Relaxed point defects in Nd3CuAl5 (Imma)

Each is one defect in a periodic cell, named by the atoms that it adds and removes. Nearby atoms may have rearranged, and its site needn't be the most stable one. Unless it was free, the lattice is the bulk crystal's, which may come from another functional.

One interstitial H atom (Al10Cu2HNd6), relaxed in r2SCAN with the lattice free:
19
Lattice="5.6472 -0.0039 0.0253 8.4588 -8.3957 -3.9092 16.882 -16.7584 -15.7822" pbc="T T T"
Nd 25.338 -20.958 -16.734
Al 22.516 -19.45 -15.756
Nd 19.692 -18.165 -14.763
Al 18.289 -15.415 -13.847
Al 21.113 -15.434 -13.792
Al 14.063 -13.933 -11.879
H 19.255 -15.527 -11.008
Nd 16.94 -15.375 -10.876
Al 12.659 -12.562 -9.848
Al 15.487 -12.584 -9.843
Nd 14.074 -9.781 -8.837
Cu 11.281 -8.505 -7.917
Al 11.258 -11.126 -7.845
Al 9.858 -9.732 -5.863
Al 12.685 -9.717 -5.866
Nd 11.302 -6.969 -4.885
Cu 8.452 -8.388 -3.912
Al 8.456 -5.681 -3.931
Nd 5.627 -4.194 -2.955
